Relaxed structures: amorphous SiO2/HfO2 with an oxide layer of 75% Te and 25% Ti

Each slab has the added oxide between SiO2 below and HfO2 above. Learned potentials melted, quenched and relaxed it. DFT then relaxed only its middle, for up to 12 steps.

A slab (Hf24O112Si24Te6Ti2), relaxed in r2SCAN:
168
Lattice="10.5 0 0 0 10.5 0 0 0 30" pbc="T T F"
O 9.397 2.346 5.33
O 8.346 4.826 5.337
O 0.727 4.237 5.364
Si 9.644 3.925 5.732
O 1.41 1.772 5.8
O 10.32 10.194 5.821
O 6.551 6.678 5.944
O 3.377 3.662 6.007
Si 10.37 1.303 6.116
Si 1.814 3.294 6.21
O 2.364 9.515 6.325
Si 7.235 5.285 6.454
O 4.699 8.564 6.549
O 6.019 4.172 6.599
Si 0.819 9.331 6.776
O 4.219 6.012 6.868
Si 5.361 7.169 6.936
Si 4.443 4.417 6.991
O 0.429 7.787 7.104
O 9.6 4.135 7.319
Si 3.451 9.07 7.453
O 9.992 1.498 7.698
O 1.483 3.366 7.808
O 7.773 5.666 7.963
O 2.749 7.837 8.291
O 0.869 9.965 8.276
Si 0.24 4.218 8.437
O 4.112 3.984 8.516
O 0.948 5.666 8.549
Si 1.226 7.245 8.453
O 5.928 7.349 8.463
O 4.053 10.207 8.456
Si 10.428 0.563 8.951
Si 7.217 6.585 9.167
O 9.187 9.984 9.236
O 0.425 7.88 9.711
O 8.284 7.626 9.76
O 10.172 3.789 9.88
Si 3.733 4.422 10.014
Si 4.446 10.156 10.003
Si 9.517 8.618 10.061
O 3.126 5.929 10.322
O 6.032 10.105 10.33
O 6.95 5.542 10.362
O 0.157 1.135 10.467
O 2.618 3.393 10.59
O 3.832 0.966 10.747
O 3.819 8.86 10.756
O 4.937 4.233 11.053
Si 10.435 4.272 11.409
O 0.673 5.695 11.361
O 9.729 9.082 11.621
O 7.977 0.521 11.688
Si 6.233 4.947 11.683
Si 2.193 6.098 11.669
Si 6.584 10.224 11.86
Te 9.805 0.475 12.205
Si 2.425 3.421 12.212
O 9.102 4.526 12.228
O 2.095 7.616 12.197
O 0.816 3.213 12.32
Si 3.294 8.687 12.279
Si 3.893 0.915 12.371
O 6.816 3.698 12.55
O 6.806 8.79 12.58
O 5.45 0.567 12.732
O 2.741 4.947 12.714
O 6.061 6.202 12.672
O 2.915 10.177 12.838
O 3.293 2.292 12.983
Si 8.279 3.542 13.225
O 8.963 2.104 13.319
O 4.395 8.079 13.255
Si 5.945 7.645 13.385
O 8.242 4.211 14.729
O 9.749 6.462 14.692
O 2.158 7.025 14.786
O 10.465 9.598 14.793
O 6.28 7.561 14.932
Ti 0.478 7.862 14.943
O 3.74 4.771 15.563
Te 9.697 4.916 15.762
Te 3.184 6.494 16.298
O 5.956 3.338 16.488
Te 4.112 3.213 16.665
O 0.467 8.063 16.661
Ti 10.498 9.928 16.729
Te 7.343 1.787 16.767
Te 6.707 7.58 16.878
O 5.826 0.755 16.964
O 1.416 0.349 17.059
O 8.8 0.29 17.093
O 1.769 5.573 17.12
O 8.655 5.552 17.117
O 5.607 6.078 17.152
O 5.281 8.679 17.368
O 3.995 4.01 18.365
O 7.546 1.971 18.652
Hf 5.041 10.26 18.674
O 3.229 9.301 18.761
O 10.445 9.525 18.783
O 3.576 1.348 18.851
O 10.459 4.303 18.904
O 7.093 7.033 18.983
O 0.052 1.532 19.099
O 7.051 4.466 19.082
O 3.475 6.546 19.058
O 10.479 6.807 19.052
O 7.047 9.829 19.09
Hf 1.761 0.24 19.181
Hf 1.597 5.574 19.195
Hf 5.375 5.6 19.244
Hf 8.838 0.285 19.315
Hf 8.803 5.5 19.324
Hf 3.668 2.708 20.419
O 1.986 3.98 20.381
Hf 3.417 8.092 20.443
Hf 0.097 2.946 20.46
Hf 7.025 2.976 20.498
Hf 10.491 8.181 20.506
Hf 6.998 8.333 20.543
O 5.111 9.257 20.495
O 5.167 4.085 20.644
O 1.699 9.308 20.702
O 5.409 1.559 20.821
O 8.832 4.052 20.783
O 8.828 9.337 20.78
O 1.88 1.508 20.899
O 8.687 1.544 20.928
O 1.724 6.759 20.935
O 5.342 6.803 20.915
O 8.74 6.799 20.952
O 0.035 2.68 22.583
O 3.541 2.676 22.581
O 7.041 2.678 22.582
O 0.033 7.932 22.595
O 3.54 7.928 22.593
O 7.041 7.93 22.594
O 3.542 0.149 22.778
O 0.042 0.152 22.781
O 7.043 0.15 22.781
O 0.043 5.405 22.789
O 3.543 5.403 22.785
O 7.044 5.403 22.786
Hf 1.792 1.266 23.064
Hf 5.294 1.265 23.064
Hf 8.792 1.268 23.067
Hf 1.792 6.518 23.078
Hf 5.294 6.517 23.078
Hf 8.792 6.521 23.081
Hf 0.043 3.929 24.17
Hf 3.543 3.928 24.167
Hf 7.044 3.927 24.169
Hf 0.041 9.185 24.177
Hf 3.542 9.183 24.173
Hf 7.042 9.183 24.176
O 1.791 2.635 24.535
O 5.292 2.634 24.536
O 8.791 2.635 24.541
O 1.79 7.889 24.548
O 5.291 7.888 24.55
O 1.796 5.075 24.601
O 5.293 5.074 24.6
O 8.794 5.076 24.602
O 8.79 7.889 24.556
O 1.793 10.33 24.595
O 5.291 10.33 24.596
O 8.793 10.332 24.598

A slab (Hf24O112Si24Te6Ti2), relaxed in r2SCAN:
168
Lattice="10.5 0 0 0 10.5 0 0 0 30" pbc="T T F"
O 9.19 0.723 5.349
O 6.332 1.3 5.328
O 3.861 0.31 5.492
O 1.359 10.039 5.575
O 3.289 8.157 5.755
O 3.444 5.372 5.908
Si 7.74 1.018 6.103
Si 2.856 9.693 6.138
Si 10.483 0.13 6.22
Si 4.929 1.329 6.182
O 4.402 2.863 6.262
Si 3.821 6.833 6.534
O 5.456 6.79 6.551
O 7.414 4.981 6.821
O 1.947 3.514 6.907
Si 3.469 4.04 6.857
O 8.003 7.577 6.917
O 7.447 10.14 6.884
O 0.426 1.409 7.09
O 7.867 2.301 7.089
O 9.841 3.925 7.055
O 9.927 9.384 7.093
Si 6.879 6.454 7.246
Si 0.567 2.962 7.481
Si 8.284 3.799 7.517
Si 8.409 9.022 7.522
O 5.157 0.792 7.716
O 3.045 9.826 7.768
O 3.082 6.84 8.013
O 3.98 4.497 8.363
O 5.314 8.679 8.536
Si 4.472 10.071 8.541
Te 0.971 7.146 8.602
O 6.716 6.516 8.865
O 0.556 2.949 9.1
O 8.104 3.951 9.109
O 8.279 9.181 9.114
Si 3.38 5.532 9.496
O 1.692 5.692 9.537
O 9.753 6.81 9.504
Si 5.702 7.522 9.626
O 4.441 6.657 10.09
O 4.402 10.475 10.128
O 1.069 8.286 10.18
O 5.871 4.25 10.536
Si 7.465 4.112 10.595
Si 7.827 9.21 10.634
Si 0.367 2.673 10.665
O 6.548 8.225 10.835
O 7.505 0.24 10.918
O 3.358 4.603 10.858
Si 10.195 7.618 10.889
O 9.827 1.475 11.049
O 1.786 2.239 11.214
O 10.421 4.03 11.378
O 8.177 5.308 11.442
O 7.659 2.79 11.502
O 9.124 8.686 11.457
Si 4.653 3.979 11.58
Si 8.348 1.362 11.72
O 4.048 8.536 11.761
Si 4.351 10.147 11.761
O 4.293 2.415 11.851
O 10.434 6.567 12.074
Si 9.623 5.156 12.194
Si 2.836 1.871 12.335
O 2.981 0.276 12.362
O 5.536 0.019 12.813
O 4.932 4.602 13.025
O 2.611 6.661 13.05
Te 4.368 7.374 13.213
O 8.232 0.973 13.273
O 9.629 4.791 13.746
O 2.357 2.43 13.793
Te 2.098 5.229 14.292
O 3.832 8.636 14.416
Hf 6.363 0.901 14.48
O 7.073 5.159 14.518
Ti 5.589 4.216 14.832
O 4.675 2.284 14.868
O 7.014 2.79 14.981
Ti 8.53 3.95 15.012
Te 9.708 0.561 15.101
Si 3.095 2.063 15.235
O 9.729 2.407 15.165
O 3.768 5.318 15.171
O 7.958 0.099 15.619
O 2.695 0.578 15.64
O 1.376 6.164 15.709
O 5.529 10.458 16.026
Hf 3.694 9.486 16.241
O 2.585 3.111 16.366
O 8.629 4.355 16.739
O 5.666 4.666 16.682
O 4.693 7.373 16.676
Te 6.53 6.986 16.911
O 10.27 0.317 16.974
O 2.249 8.472 17.14
Hf 2.685 6.45 17.343
Hf 7.067 3.852 17.839
O 6.935 8.577 17.831
Si 2.634 3.216 18.033
O 6.833 1.908 18.147
Hf 6.162 10.419 18.103
Te 9.604 9.493 18.228
O 4.21 9.821 18.167
O 3.191 4.736 18.388
O 7.099 6.009 18.476
O 3.663 2.142 18.639
O 1.111 3.067 18.57
O 1.131 6.751 18.628
O 3.745 7.179 19.039
O 8.323 0.055 19.084
Hf 2.518 8.831 19.277
O 0.571 9.622 19.342
O 7.359 3.832 19.804
O 5.848 0.282 20.013
Hf 7.339 1.777 20.349
O 9.665 4.881 20.286
Hf 0.505 3.27 20.433
Hf 3.939 1.313 20.483
Hf 3.602 5.89 20.523
Hf 0.366 6.467 20.457
Hf 7.596 5.752 20.55
O 3.054 10.107 20.557
O 1.78 4.923 20.749
O 5.616 5.981 20.751
O 9.01 7.314 20.849
O 2.219 2.346 21.029
O 9.232 2.29 20.955
O 2.198 7.509 20.977
O 5.582 2.496 21.069
O 0.404 1.075 22.632
O 3.9 1.076 22.634
O 7.402 1.075 22.633
O 0.404 6.326 22.637
O 3.901 6.325 22.637
O 7.399 6.327 22.637
O 0.401 3.597 22.825
O 3.902 3.598 22.83
O 7.402 3.598 22.828
O 0.401 8.847 22.828
O 3.904 8.85 22.826
O 7.4 8.847 22.831
Hf 2.151 2.479 23.118
Hf 5.651 2.48 23.118
Hf 9.151 2.479 23.117
Hf 2.152 7.73 23.121
Hf 5.65 7.728 23.123
Hf 9.151 7.729 23.122
Hf 0.402 5.063 24.216
Hf 3.901 5.064 24.219
Hf 7.402 5.063 24.217
Hf 0.402 10.314 24.214
Hf 3.903 10.314 24.215
Hf 7.402 10.313 24.216
O 2.15 1.103 24.59
O 5.652 1.098 24.585
O 9.151 1.099 24.586
O 2.149 3.912 24.644
O 5.652 3.908 24.647
O 9.152 3.91 24.645
O 5.649 6.349 24.593
O 2.151 6.354 24.593
O 9.152 6.35 24.591
O 2.153 9.164 24.643
O 9.152 9.16 24.648
O 5.651 9.157 24.652

A slab (Hf24O112Si24Te6Ti2), relaxed in r2SCAN:
168
Lattice="10.5 0 0 0 10.5 0 0 0 30" pbc="T T F"
O 3.067 4.83 5.338
O 4.667 7.1 5.406
O 5.625 4.54 5.458
O 2.52 8.545 5.533
O 5.421 1.825 5.718
O 1.335 2.779 5.747
O 0.708 10.421 5.79
Si 4.436 5.567 5.852
O 0.04 7.7 5.867
O 4.965 9.688 5.85
O 9.241 5.176 5.978
Si 4.02 8.399 6.142
O 3.071 0.876 6.239
O 7.597 3.036 6.217
Si 5.995 3.208 6.322
Si 1.106 8.886 6.25
Si 1.522 1.25 6.353
Si 2.011 4.146 6.38
Si 4.64 0.647 6.484
Si 10.241 6.297 6.646
O 1.077 5.396 6.834
Si 8.636 4.002 6.947
O 8.963 9.616 7.129
O 4.352 5.691 7.473
O 9.753 3.099 7.689
O 2.792 3.655 7.733
O 5.402 3.393 7.847
O 3.855 8.33 7.772
O 1.115 1.322 7.898
O 1.316 8.785 7.877
O 5.012 0.699 8.068
O 7.817 4.798 8.104
O 9.558 6.74 8.065
Si 4.153 4.334 8.332
Te 8.099 10.464 8.424
Si 10.461 2.067 8.706
Si 2.661 8.774 8.794
Si 8.626 5.834 9.033
O 9.443 0.981 9.322
O 5.726 8.973 9.435
Si 4.772 10.314 9.445
O 7.353 6.779 9.459
O 3.145 10.133 9.455
O 4.206 4.577 9.888
O 2.447 7.622 9.894
O 8.24 9.228 9.923
O 0.446 2.889 10.039
Si 6.998 8.188 10.119
O 9.603 5.659 10.304
O 4.933 0.29 10.996
O 7.355 3.945 11.027
Si 3.722 4.638 11.418
O 2.356 3.828 11.525
Si 2.527 7.407 11.486
Si 0.852 3.276 11.557
O 6.747 7.879 11.681
Si 10.148 5.989 11.783
O 3.519 6.185 11.836
O 0.989 6.95 11.924
O 3.162 8.788 12.097
O 10.494 4.476 12.3
Si 4.128 10.127 12.293
O 4.777 3.882 12.378
O 0.819 1.989 12.541
Te 6.663 3.812 12.667
O 8.991 6.749 12.666
O 3.167 0.808 12.787
Si 7.387 7.06 12.92
O 6.662 5.649 13.217
O 5.304 9.806 13.34
Si 1.903 1.379 13.604
Te 10.404 9.381 13.844
O 7.083 8.002 14.195
O 8.912 10.402 14.32
O 1.192 0.176 14.426
O 2.391 2.482 14.639
Si 5.942 9.086 14.644
O 3.155 6.41 14.923
O 0.316 8.174 15.153
Te 1.438 6.069 15.526
O 4.73 8.5 15.513
O 6.576 10.154 15.662
Te 7.896 0.986 15.819
O 7.083 4.054 15.951
Si 2.697 3.014 16.148
O 4.257 3.468 16.146
Te 8.947 4.218 16.184
O 1.701 4.313 16.303
Ti 4.052 7.222 16.571
O 8.982 0.134 17.022
O 5.367 6.173 16.978
O 2.103 6.836 17.119
Ti 5.727 3.489 17.245
O 6.491 1.754 17.268
O 2.288 1.958 17.284
O 9.194 2.745 17.265
O 9.074 5.707 17.291
O 3.986 7.798 18.503
O 4.684 2.79 18.679
O 6.678 4.557 18.677
O 0.558 10.3 18.842
Hf 9.205 0.887 18.916
O 0.629 5.122 19.006
O 3.862 5.279 19.031
O 7.518 7.259 19.037
O 0.414 7.631 18.961
O 7.355 10.197 19.012
O 3.979 0.186 19.053
Hf 2.072 1.141 19.092
Hf 5.643 6.426 19.062
Hf 9.382 6.409 19.209
Hf 2.197 6.488 19.217
Hf 5.865 1.174 19.348
O 0.153 2.192 19.55
O 7.824 2.145 19.695
O 2.425 2.695 20.361
Hf 4.065 3.848 20.437
Hf 3.968 9.161 20.411
Hf 0.659 3.839 20.487
Hf 7.276 3.838 20.495
O 5.587 7.906 20.535
Hf 7.452 8.86 20.474
Hf 0.461 9.046 20.463
O 2.316 7.929 20.61
O 9.155 4.886 20.723
O 9.241 7.816 20.782
O 9.262 10.382 20.817
O 5.667 2.609 20.894
O 5.721 5.247 20.92
O 2.165 10.436 20.917
O 2.241 5.181 20.971
O 5.708 10.383 20.97
O 0.463 4.015 22.585
O 3.96 4.013 22.586
O 7.46 4.014 22.584
O 0.462 9.265 22.583
O 3.96 9.264 22.584
O 7.462 9.264 22.581
O 0.463 1.292 22.777
O 3.962 1.291 22.778
O 7.461 1.291 22.777
O 0.463 6.542 22.778
O 3.962 6.54 22.781
O 7.463 6.541 22.777
Hf 2.212 0.178 23.068
Hf 5.711 0.178 23.067
Hf 9.212 0.179 23.066
Hf 2.211 5.427 23.07
Hf 5.712 5.427 23.069
Hf 9.213 5.428 23.068
Hf 0.463 2.763 24.167
Hf 3.962 2.763 24.169
Hf 7.462 2.763 24.168
Hf 0.462 8.015 24.168
Hf 3.963 8.014 24.168
Hf 7.463 8.014 24.165
O 2.209 4.058 24.544
O 5.712 4.059 24.543
O 9.212 4.057 24.541
O 2.21 9.309 24.541
O 5.713 9.309 24.541
O 9.21 9.308 24.538
O 2.213 1.616 24.592
O 5.712 1.618 24.592
O 9.211 1.616 24.591
O 2.212 6.867 24.593
O 5.713 6.869 24.591
O 9.212 6.867 24.593

A slab (Hf24O112Si24Te6Ti2), relaxed in r2SCAN:
168
Lattice="10.5 0 0 0 10.5 0 0 0 30" pbc="T T F"
O 4.816 9.271 5.302
O 5.303 1.534 5.428
O 2.946 6.941 5.525
O 7.318 10.379 5.513
O 1.127 8.597 5.616
O 5.71 4.229 5.729
Si 5.718 0.02 5.875
O 1.994 0.681 5.945
O 5.503 6.865 6.01
Si 4.252 7.87 6.018
O 0.053 6.23 6.092
O 7.854 5.862 6.228
Si 1.434 7.113 6.211
O 9.991 10.393 6.219
Si 5.011 2.874 6.31
O 3.381 3.003 6.276
O 0.699 2.908 6.385
Si 1.025 9.971 6.444
Si 8.499 0.38 6.525
O 8.59 2.023 6.502
Si 6.28 5.552 6.516
Si 2.096 2.129 6.701
Si 9.253 5.872 7.06
Si 9.8 2.844 7.232
O 5.594 0.103 7.498
O 3.852 8.416 7.484
O 9.397 4.352 7.598
O 1.685 7.072 7.83
O 5.571 2.79 7.854
O 1.512 9.627 7.974
O 8.112 10.235 7.968
O 6.005 5.307 8.117
O 2.183 1.842 8.306
O 9.069 6.907 8.323
Si 2.499 8.381 8.366
O 10.091 1.973 8.569
Si 6.66 10.375 8.68
Si 5.738 3.947 8.993
Si 1.031 2.289 9.356
O 5.92 9.036 9.529
O 4.279 4.113 9.69
O 6.746 0.998 9.825
O 1.048 3.876 9.755
O 3.154 8.484 9.833
Si 9.5 7.1 9.915
O 6.862 3.788 10.115
O 0.52 6.502 10.123
O 4.844 6.567 10.33
Si 4.72 8.202 10.319
O 9.34 8.636 10.453
O 1.398 1.442 10.645
Si 1.068 5.122 10.796
Si 4.185 5.197 10.895
O 8.615 6.246 10.979
O 2.615 5.314 11.332
Si 6.546 0.793 11.43
O 4.986 0.511 11.733
Si 6.613 3.739 11.723
Si 9.073 9.482 11.85
O 10.105 0.21 11.918
O 4.642 8.479 11.925
O 7.577 10.133 11.897
O 5.179 4.511 12.038
O 0.045 4.823 12.044
Si 1.093 0.76 12.064
O 6.743 2.205 12.181
Si 9.04 5.431 12.338
O 2.237 10.186 12.427
O 7.826 4.396 12.505
Ti 4.015 9.927 12.778
O 1.112 1.955 13.186
O 9.366 8.625 13.165
O 8.995 6.206 13.732
Te 2.487 3.017 13.939
O 3.797 1.657 14.154
Si 9.081 7.655 14.452
O 4.625 9.779 14.522
O 9.097 3.319 14.735
O 7.592 8.106 15.034
Te 7.375 3.541 15.489
O 6.668 1.877 15.637
O 1.902 2.952 15.649
O 10.16 7.668 15.606
O 2.219 10.379 15.712
Te 3.934 0.466 15.845
O 10.292 1.315 16.171
Hf 10.362 3.341 16.375
O 0.615 5.152 16.39
Te 7.447 9.468 16.414
O 8.419 3.756 17.109
O 5.712 9.148 17.083
Te 0.372 10.318 17.081
Hf 0.374 6.827 17.394
O 1.945 8.115 17.538
O 8.415 8.431 17.603
O 1.568 0.47 18.375
O 0.061 3.067 18.475
O 9.712 0.211 18.693
Te 2.33 3.865 18.666
O 9.614 5.843 18.792
O 4.268 2.475 18.944
O 1.648 5.718 18.879
O 3.793 10.357 19.062
O 7.155 10.435 19.093
O 7.026 2.652 19.186
Hf 8.724 3.935 19.213
O 6.931 5.042 19.195
O 0.129 8.212 19.222
Hf 5.471 9.283 19.206
O 3.913 4.827 19.259
Hf 2.231 8.942 19.341
O 4.044 7.843 19.574
Hf 8.731 8.995 19.63
Ti 5.519 3.69 19.733
O 6.841 7.966 19.826
Hf 0.271 1.304 20.134
O 1.999 2.622 20.192
Hf 3.745 1.27 20.544
Hf 7.267 1.264 20.64
O 9.101 2.366 20.552
Hf 0.192 6.464 20.591
Hf 3.428 6.252 20.694
Hf 7.302 6.284 20.722
O 1.876 0.065 20.931
O 1.9 7.651 20.887
O 8.979 7.538 21.023
O 5.424 10.415 21.03
O 5.441 2.516 21.139
O 8.932 4.99 21.069
O 5.395 5.337 21.148
O 8.897 10.394 21.099
O 1.821 5.117 21.21
O 0.16 1.071 22.763
O 3.659 1.075 22.757
O 7.155 1.072 22.759
O 0.156 6.321 22.767
O 3.661 6.325 22.765
O 7.157 6.322 22.768
O 0.16 3.794 22.958
O 3.654 3.799 22.959
O 7.155 3.797 22.959
O 0.157 9.046 22.954
O 3.655 9.05 22.962
O 7.158 9.044 22.957
Hf 8.909 4.911 23.25
Hf 1.906 10.162 23.244
Hf 5.408 10.159 23.245
Hf 8.906 10.16 23.244
Hf 1.907 4.91 23.252
Hf 5.406 4.912 23.252
Hf 0.157 2.325 24.345
Hf 3.656 2.322 24.344
Hf 7.155 2.324 24.342
Hf 0.157 7.577 24.346
Hf 3.656 7.575 24.349
Hf 7.158 7.573 24.349
O 1.914 1.029 24.717
O 5.408 1.029 24.717
O 8.9 1.032 24.715
O 1.913 6.282 24.721
O 5.407 6.279 24.727
O 8.909 6.281 24.723
O 1.905 3.469 24.777
O 5.403 3.469 24.773
O 8.908 3.471 24.77
O 1.902 8.722 24.771
O 5.408 8.719 24.77
O 8.908 8.723 24.77

A slab (Hf24O112Si24Te6Ti2), relaxed in r2SCAN:
168
Lattice="10.5 0 0 0 10.5 0 0 0 30" pbc="T T F"
O 3.835 1.949 5.375
O 5.42 7.312 5.373
O 7.179 9.641 5.535
O 4.566 9.791 5.457
O 4.214 4.76 5.622
O 2.009 0.063 5.808
O 2.869 7.014 5.912
O 0.617 8.298 5.865
Si 5.799 8.831 5.94
O 9.753 10.49 5.867
Si 3.579 0.453 6.018
O 0.619 5.64 6.001
Si 4.319 6.324 6.117
O 7.817 1.751 6.224
Si 3.627 3.347 6.221
Si 8.202 0.136 6.347
O 2.006 3.444 6.398
Si 0.658 9.84 6.363
O 9.778 3.491 6.509
Si 1.352 7.005 6.461
Si 0.667 4.243 6.831
Si 8.435 2.931 7.209
O 5.976 8.555 7.533
O 3.978 0.544 7.596
O 4.425 3.103 7.616
O 7.401 4.099 7.732
O 4.625 6.351 7.72
O 8.092 10.269 7.941
O 0.725 9.852 7.972
O 1.272 7.04 8.095
O 0.771 4.534 8.429
Si 4.677 1.736 8.455
Si 5.634 7.336 8.546
O 8.822 2.155 8.576
O 6.238 1.427 8.779
Si 7.788 0.97 8.99
O 6.863 6.361 8.995
Si 7.107 4.789 9.171
Si 1.186 5.854 9.264
Si 1.372 10.243 9.415
O 1.437 1.372 9.631
O 5.841 4.067 9.798
O 4.922 7.964 9.82
O 2.832 9.611 9.807
O 4.078 2.167 9.923
O 2.587 5.622 10.069
O 8.295 4.629 10.211
O 7.713 0.523 10.545
O 0.081 5.805 10.478
O 0.279 9.666 10.472
O 10.217 3.034 10.696
Si 4.097 9.042 10.687
Si 5.013 3.173 10.828
Si 1.069 2.211 10.994
Si 9.669 4.53 11.002
O 5.154 10.233 11.063
Si 6.4 0.633 11.546
Si 2.769 4.867 11.518
O 1.983 3.436 11.552
O 5.928 2.184 11.721
O 4.273 4.297 11.74
O 3.656 8.295 12.028
O 1.017 1.021 12.143
Si 0.39 9.997 12.054
O 9.428 4.613 12.606
O 2.335 5.92 12.696
O 1.207 8.762 12.702
O 9.458 9.986 12.771
O 8.829 2.067 12.901
O 6.961 0.195 13.011
Si 8.485 0.583 13.435
Te 2.498 7.675 13.544
Si 9.007 3.48 13.696
O 7.491 3.85 14.259
O 1.066 7.046 14.795
O 10.026 3.256 14.913
O 8.639 0.567 15.049
O 0.694 9.67 15.338
O 9.381 5.765 15.506
Te 9.941 7.668 15.644
O 5.52 8.29 15.63
Te 6.678 3.423 15.92
Te 3.161 4.777 15.953
O 5.814 5.059 16.026
Te 10.296 0.559 16.15
Te 5.457 10.116 16.191
Ti 10.06 4.449 16.44
O 1.344 4.654 16.401
O 8.264 3.46 16.914
O 3.61 6.346 16.91
Ti 5.786 6.917 16.863
O 3.628 3.322 16.991
O 7.513 6.931 17.052
O 3.823 9.975 17.07
O 9.415 9.885 17.254
O 10.259 7.339 17.443
O 6.644 10.072 17.572
O 9.912 4.742 18.396
O 5.264 7.684 18.447
O 1.997 1.463 18.805
O 9.745 1.595 18.764
Hf 8.614 6.626 18.802
O 4.528 1.533 18.86
O 7.238 1.676 18.9
O 4.664 4.925 18.903
O 2.161 4.984 18.936
O 7.397 4.97 18.953
O 2.382 8.453 18.963
Hf 3.307 10.374 19.021
Hf 8.393 10.436 18.952
Hf 3.435 3.245 19.167
Hf 8.554 3.246 19.206
Hf 3.462 6.62 19.154
O 7.905 8.456 19.184
O 10.188 6.798 20.134
O 10.125 10.022 20.129
Hf 0.666 1.464 20.302
Hf 0.753 4.978 20.321
Hf 6.17 8.368 20.336
O 4.849 9.986 20.269
Hf 5.892 1.452 20.386
Hf 5.984 4.983 20.433
Hf 0.912 8.464 20.387
O 10.065 3.306 20.585
O 4.816 3.209 20.695
O 4.814 6.773 20.689
O 2.076 3.179 20.786
O 7.388 6.65 20.813
O 2.114 6.681 20.847
O 2.081 10.279 20.815
O 7.313 10.313 20.802
O 7.339 3.233 20.87
O 0.948 1.459 22.487
O 6.194 1.475 22.486
O 0.952 4.962 22.488
O 6.197 4.965 22.486
O 0.945 8.468 22.481
O 6.196 8.462 22.479
O 3.473 1.469 22.685
O 8.722 1.468 22.68
O 3.475 4.966 22.681
O 8.727 4.963 22.675
O 3.473 8.467 22.674
O 8.719 8.464 22.685
Hf 2.36 3.217 22.973
Hf 7.606 3.217 22.97
Hf 2.36 6.717 22.965
Hf 7.609 6.712 22.967
Hf 2.357 10.216 22.967
Hf 7.61 10.217 22.967
Hf 4.944 1.468 24.071
Hf 10.194 1.464 24.069
Hf 4.945 4.967 24.071
Hf 10.193 4.962 24.068
Hf 4.943 8.466 24.062
Hf 10.196 8.463 24.066
O 0.986 3.212 24.443
O 6.237 3.219 24.445
O 0.987 6.719 24.435
O 6.237 6.717 24.438
O 0.987 10.212 24.441
O 6.236 10.218 24.434
O 3.796 3.22 24.502
O 9.046 3.217 24.497
O 3.796 6.72 24.492
O 9.047 6.709 24.494
O 3.796 10.215 24.493
O 9.047 10.217 24.494
